Relaxed structures: P4/mmm Sr2Nb5O9(001) on Fd-3m Si(100)

4 cells of Sr2Nb5O9(001) on 5 of Si(100), with [010] along [01-3]; the film is strained by +3.7% and +3.7% in the plane and −2.0% along its normal. The learned potential PET-MAD placed the film on the substrate, for up to three pairs of terminations. DFT then relaxed up to 6 Å on each side of the interface, with the rest of the substrate held and the rest of the film rigid, and the same atoms of each slab alone.

The interface (10 H, 20 Nb, 36 O, 85 Si and 8 Sr atoms), relaxed in r2SCAN+rVV10:
159
Lattice="3.8403 7.6806 0 -7.6806 3.8403 0 0 0 50.4" pbc="T T F"
H -1.918 1.659 7.457
H -5.758 5.5 7.457
H -1.918 5.5 7.457
H 1.923 5.5 7.457
H -1.918 9.34 7.457
H -5.766 3.691 8.607
H -1.926 3.691 8.607
H -5.766 7.531 8.607
H -1.926 7.531 8.607
H 1.915 7.531 8.607
Si -1.92 2.223 8.83
Si -5.761 6.063 8.83
Si -1.92 6.063 8.83
Si 1.92 6.063 8.83
Si -1.92 9.904 8.83
Si -0.001 1.895 10.122
Si -3.842 5.736 10.122
Si -0.001 5.736 10.122
Si -3.842 9.576 10.122
Si -0.001 9.576 10.122
Si -3.84 3.818 11.478
Si 0 3.818 11.478
Si -3.84 7.658 11.478
Si 0 7.658 11.478
Si -3.84 11.498 11.478
Si -5.761 3.842 12.834
Si -1.921 3.842 12.834
Si 1.92 3.842 12.834
Si -1.921 7.683 12.834
Si 1.92 7.683 12.834
Si -1.92 1.92 14.189
Si -5.76 5.76 14.189
Si -1.92 5.76 14.189
Si 1.92 5.76 14.189
Si -1.92 9.601 14.189
Si -3.84 1.92 15.546
Si 0 1.92 15.546
Si -3.84 5.76 15.546
Si 0 5.76 15.546
Si -3.84 9.601 15.546
Si 0 0 16.904
Si -3.84 3.84 16.904
Si 0 3.84 16.904
Si -3.84 7.681 16.904
Si 0 7.681 16.904
Si -5.76 3.84 18.262
Si -1.92 3.84 18.262
Si 1.92 3.84 18.262
Si -1.92 7.681 18.262
Si 1.92 7.681 18.262
Si -1.92 1.92 19.62
Si -5.76 5.76 19.62
Si -1.92 5.76 19.62
Si 1.92 5.76 19.62
Si -1.92 9.601 19.62
Si -3.84 1.92 20.977
Si 0 1.92 20.977
Si -3.84 5.76 20.977
Si 0 5.76 20.977
Si -3.84 9.601 20.977
Si 0 0 22.335
Si -3.84 3.84 22.335
Si 0 3.84 22.335
Si -3.84 7.681 22.335
Si 0 7.681 22.335
Si -5.76 3.84 23.693
Si -1.92 3.84 23.693
Si 1.92 3.84 23.693
Si -1.92 7.681 23.693
Si 1.92 7.681 23.693
Si -1.92 1.92 25.051
Si -5.76 5.76 25.051
Si -1.92 5.76 25.051
Si 1.92 5.76 25.051
Si -1.92 9.601 25.051
Si -0.016 1.989 26.422
Si -3.843 5.676 26.383
Si -0.004 9.518 26.408
Si -3.833 9.639 26.391
Si 0.002 5.765 26.461
Si -3.826 7.649 27.617
Si -3.84 3.731 27.739
Si 0.032 0.071 27.759
Si -0.017 3.869 27.874
Si -0.038 7.659 27.881
Si -5.731 3.887 29.109
Si -5.66 7.622 29.093
Si -2.068 7.636 29.141
Si -2.018 3.853 29.21
Si 1.931 7.828 29.217
Si 2.891 5.798 29.873
Si -5.096 5.758 30.407
Si -2.5 9.647 30.367
Si -1.403 2.002 30.535
Si -2.625 5.756 30.511
Sr -1.388 7.755 32.702
Sr -3.892 3.836 32.789
Sr 0.712 2.405 33.027
Sr 2.373 6.401 33.047
O 0.61 9.152 33.216
O -6.437 3.8 33.268
O -0.092 5.793 33.302
O -4.94 7.83 33.323
O -2.068 3.824 34.642
O -0.742 1.015 34.791
O -2.449 6.888 34.801
Nb -0.704 5.109 34.923
O -4.943 5.412 34.896
Nb -4.316 7.179 34.931
Nb -2.57 1.4 34.981
Nb -6.422 3.286 35.044
O -3.859 9.596 35.112
O 0.719 3.956 35.209
O -0.965 10.045 35.242
O 0.679 7.366 35.402
O -2.559 2 36.83
O -6.591 3.958 36.823
O -0.95 5.556 36.796
O -4.539 7.54 36.801
Sr -3.559 4.377 37.034
Sr -1.582 8.132 37.009
Sr 2.224 6.328 37.14
Sr 0.223 2.507 37.162
O -0.724 0.707 38.713
O -4.565 2.628 38.713
O -1.683 3.587 38.714
O 1.196 4.548 38.713
O -5.523 5.507 38.714
O -2.644 6.468 38.713
O 0.237 7.427 38.714
O -3.603 9.347 38.714
Nb -2.642 1.668 38.903
Nb -6.482 3.588 38.903
Nb -0.722 5.508 38.903
Nb -4.562 7.428 38.903
O 0.238 2.626 40.77
O -3.602 4.546 40.77
O 2.158 6.466 40.77
O -1.682 8.386 40.77
Nb -0.718 0.705 40.868
Nb -4.558 2.625 40.868
Nb -1.686 3.585 40.869
Nb 1.202 4.545 40.868
Nb -5.526 5.505 40.869
Nb -2.638 6.465 40.868
Nb 0.234 7.425 40.869
Nb -3.606 9.345 40.869
Nb -2.636 1.675 42.763
Nb -6.477 3.595 42.763
Nb -0.716 5.515 42.763
Nb -4.557 7.435 42.763
O -0.723 0.711 42.895
O -4.563 2.631 42.895
O -1.685 3.583 42.895
O 1.197 4.551 42.895
O -5.525 5.504 42.895
O -2.643 6.471 42.895
O 0.235 7.424 42.895
O -3.605 9.344 42.895

The strained slab of P4/mmm Sr2Nb5O9(001) alone (20 Nb, 36 O and 8 Sr atoms), relaxed in r2SCAN+rVV10:
64
Lattice="3.8403 7.6806 0 -7.6806 3.8403 0 0 0 23.04" pbc="T T F"
O -3.052 1.863 6.609
O -6.096 3.384 6.61
O -0.337 5.306 6.61
O -4.974 7.624 6.61
Sr 0.349 2.876 6.987
Sr -3.741 4.294 6.987
Sr 2.019 6.214 6.987
Sr -1.57 8.636 6.987
O -0.734 0.704 8.212
O -2.655 6.465 8.212
Nb -2.606 1.639 8.462
Nb -6.548 3.611 8.462
O -1.696 3.586 8.454
O -5.537 5.505 8.454
Nb -0.786 5.53 8.462
Nb -4.525 7.4 8.462
O 0.224 7.426 8.455
O -3.617 9.346 8.454
O -4.572 2.623 8.752
O 1.185 4.544 8.752
O -2.531 1.604 10.379
O -6.615 3.645 10.378
O -0.856 5.566 10.378
O -4.453 7.365 10.378
Sr 0.245 2.651 10.708
Sr -3.624 4.512 10.708
Sr 2.136 6.431 10.708
Sr -1.675 8.412 10.707
O -0.732 0.702 12.256
O -4.572 2.622 12.256
O -1.69 3.581 12.257
O 1.188 4.542 12.256
O -5.531 5.501 12.257
O -2.652 6.462 12.256
O 0.23 7.422 12.257
O -3.611 9.342 12.257
Nb -2.65 1.662 12.446
Nb -6.49 3.582 12.446
Nb -0.73 5.503 12.446
Nb -4.57 7.423 12.446
O 0.23 2.62 14.312
O -3.61 4.541 14.312
O 2.15 6.461 14.312
O -1.69 8.381 14.312
Nb -0.726 0.699 14.411
Nb -4.566 2.619 14.411
Nb -1.694 3.579 14.412
Nb 1.194 4.539 14.411
Nb -5.534 5.499 14.412
Nb -2.646 6.46 14.411
Nb 0.226 7.42 14.412
Nb -3.614 9.34 14.412
Nb -2.644 1.669 16.306
Nb -6.484 3.589 16.306
Nb -0.724 5.509 16.306
Nb -4.564 7.43 16.306
O -0.731 0.705 16.438
O -4.571 2.625 16.438
O -1.693 3.578 16.438
O 1.189 4.545 16.438
O -5.533 5.498 16.438
O -2.651 6.465 16.438
O 0.228 7.418 16.438
O -3.613 9.338 16.438

The interface (10 H, 20 Nb, 36 O, 85 Si and 8 Sr atoms), relaxed in r2SCAN+rVV10:
159
Lattice="3.8403 7.6806 0 -7.6806 3.8403 0 0 0 48" pbc="T T F"
H -1.918 1.659 6.57
H -5.758 5.5 6.57
H -1.918 5.5 6.57
H 1.923 5.5 6.57
H -1.918 9.34 6.57
H -5.766 3.691 7.72
H -1.926 3.691 7.72
H -5.766 7.531 7.72
H -1.926 7.531 7.72
H 1.915 7.531 7.72
Si -1.92 2.223 7.944
Si -5.761 6.063 7.944
Si -1.92 6.063 7.944
Si 1.92 6.063 7.944
Si -1.92 9.904 7.944
Si -0.001 1.895 9.235
Si -3.842 5.736 9.235
Si -0.001 5.736 9.235
Si -3.842 9.576 9.235
Si -0.001 9.576 9.235
Si -3.84 3.818 10.591
Si 0 3.818 10.591
Si -3.84 7.658 10.591
Si 0 7.658 10.591
Si -3.84 11.498 10.591
Si -5.761 3.842 11.947
Si -1.921 3.842 11.947
Si 1.92 3.842 11.947
Si -1.921 7.683 11.947
Si 1.92 7.683 11.947
Si -1.92 1.92 13.302
Si -5.76 5.76 13.302
Si -1.92 5.76 13.302
Si 1.92 5.76 13.302
Si -1.92 9.601 13.302
Si -3.84 1.92 14.66
Si 0 1.92 14.66
Si -3.84 5.76 14.66
Si 0 5.76 14.66
Si -3.84 9.601 14.66
Si 0 0 16.017
Si -3.84 3.84 16.017
Si 0 3.84 16.017
Si -3.84 7.681 16.017
Si 0 7.681 16.017
Si -5.76 3.84 17.375
Si -1.92 3.84 17.375
Si 1.92 3.84 17.375
Si -1.92 7.681 17.375
Si 1.92 7.681 17.375
Si -1.92 1.92 18.733
Si -5.76 5.76 18.733
Si -1.92 5.76 18.733
Si 1.92 5.76 18.733
Si -1.92 9.601 18.733
Si -3.84 1.92 20.091
Si 0 1.92 20.091
Si -3.84 5.76 20.091
Si 0 5.76 20.091
Si -3.84 9.601 20.091
Si 0 0 21.448
Si -3.84 3.84 21.448
Si 0 3.84 21.448
Si -3.84 7.681 21.448
Si 0 7.681 21.448
Si -5.76 3.84 22.806
Si -1.92 3.84 22.806
Si 1.92 3.84 22.806
Si -1.92 7.681 22.806
Si 1.92 7.681 22.806
Si -1.92 1.92 24.164
Si -5.76 5.76 24.164
Si -1.92 5.76 24.164
Si 1.92 5.76 24.164
Si -1.92 9.601 24.164
Si -0.003 1.961 25.544
Si -0.006 5.682 25.546
Si -3.834 5.804 25.518
Si 0.009 9.508 25.486
Si -3.852 9.678 25.52
Si -3.825 3.784 26.727
Si -0.082 0.079 26.92
Si -0.001 7.587 26.882
Si -3.874 7.778 26.864
Si -0.013 3.809 27.021
Si -5.721 3.866 28.038
Si -1.935 7.658 28.19
Si -2.041 3.767 28.293
Si 1.951 3.957 28.348
Si 1.827 7.754 28.383
Si -5.034 5.75 29.197
Si -2.638 5.727 29.376
Si -1.623 9.658 29.366
Si -2.99 1.914 29.626
Si 2.482 5.913 29.695
O -2.626 1.844 31.34
Nb -1.686 4.019 31.391
O 2.138 6.399 31.386
Nb -3.28 9.433 31.437
O 0.213 2.822 31.581
O -6.439 3.738 31.582
O -3.681 4.642 31.646
O -0.589 5.672 31.575
Nb 0.255 7.484 31.603
O -4.451 7.584 31.64
O -1.58 8.354 31.649
Nb -5.533 5.654 31.675
Nb -2.611 1.738 33.514
Nb 2.181 6.613 33.536
O -0.686 0.829 33.563
O -4.492 2.738 33.633
Nb 0.295 2.78 33.57
Nb -6.451 3.695 33.608
Nb -3.527 4.675 33.625
O 1.262 4.686 33.638
Nb -0.651 5.637 33.631
Nb -4.495 7.53 33.618
O -2.569 6.591 33.683
Nb -1.557 8.504 33.672
Nb -1.618 3.681 35.524
Nb -5.489 5.639 35.519
Nb 0.326 7.547 35.523
Nb -3.554 9.459 35.526
O -2.571 1.772 35.653
O 0.28 2.733 35.734
O -6.444 3.701 35.742
O -0.643 5.611 35.747
O 2.215 6.584 35.665
O -3.543 4.644 35.756
O -4.517 7.55 35.768
O -1.616 8.5 35.781
Sr -0.625 0.865 37.324
Sr -4.466 2.785 37.324
Sr 1.295 4.705 37.324
Sr -2.545 6.625 37.324
O -1.655 3.67 37.605
O -5.495 5.59 37.605
O 0.265 7.51 37.605
O -3.575 9.43 37.605
O -2.553 1.824 39.493
O 0.391 2.944 39.535
O -6.394 3.745 39.493
Nb -1.531 3.867 39.52
O -3.45 4.864 39.535
O -0.633 5.665 39.493
Nb -5.371 5.787 39.52
O 2.311 6.784 39.535
O -4.473 7.585 39.493
Nb 0.389 7.707 39.52
O -1.53 8.704 39.535
Nb -3.451 9.627 39.52
Sr -0.49 1.135 41.023
Sr -4.33 3.055 41.023
Sr 1.43 4.975 41.023
Sr -2.41 6.895 41.023
O -1.745 3.5 41.394
O -5.585 5.42 41.394
O 0.175 7.34 41.394
O -3.665 9.26 41.394

The strained slab of P4/mmm Sr2Nb5O9(001) alone (20 Nb, 36 O and 8 Sr atoms), relaxed in r2SCAN+rVV10:
64
Lattice="3.8403 7.6806 0 -7.6806 3.8403 0 0 0 23.04" pbc="T T F"
O -2.526 1.569 6.612
O 0.353 2.531 6.612
O -6.369 3.49 6.612
O -3.487 4.453 6.612
O -0.609 5.41 6.612
O 2.274 6.373 6.612
O -4.447 7.33 6.612
O -1.567 8.292 6.612
Nb -1.569 3.489 6.725
Nb -5.41 5.408 6.724
Nb 0.351 7.329 6.724
Nb -3.49 9.248 6.725
Nb -2.526 1.575 8.629
Nb 0.353 2.529 8.63
Nb -6.364 3.496 8.629
Nb -3.488 4.452 8.629
Nb -0.604 5.416 8.629
Nb 2.273 6.372 8.63
Nb -4.446 7.336 8.629
Nb -1.567 8.29 8.629
O -0.608 0.611 8.711
O -4.448 2.531 8.711
O 1.312 4.451 8.711
O -2.528 6.371 8.711
Nb -1.573 3.483 10.59
Nb -5.413 5.404 10.59
Nb 0.347 7.324 10.59
Nb -3.493 9.244 10.59
O -2.53 1.563 10.784
O 0.352 2.535 10.783
O -6.372 3.484 10.784
O -3.488 4.454 10.783
O -0.611 5.404 10.784
O 2.272 6.374 10.783
O -4.45 7.324 10.784
O -1.568 8.296 10.783
Sr -0.575 0.648 12.37
Sr -4.415 2.568 12.37
Sr 1.345 4.488 12.37
Sr -2.495 6.409 12.37
O -1.605 3.453 12.65
O -5.445 5.373 12.65
O 0.316 7.294 12.65
O -3.525 9.214 12.65
O -2.503 1.608 14.538
O -6.343 3.528 14.538
O -0.583 5.448 14.538
O -4.423 7.368 14.538
O 0.441 2.728 14.581
Nb -1.481 3.65 14.565
O -3.399 4.648 14.581
Nb -5.321 5.571 14.565
O 2.361 6.568 14.581
Nb 0.44 7.491 14.565
O -1.479 8.488 14.581
Nb -3.401 9.411 14.565
Sr -0.439 0.918 16.068
Sr -4.28 2.838 16.068
Sr 1.481 4.759 16.068
Sr -2.36 6.679 16.068
O -1.694 3.284 16.439
O -5.535 5.204 16.439
O 0.226 7.124 16.439
O -3.615 9.044 16.439
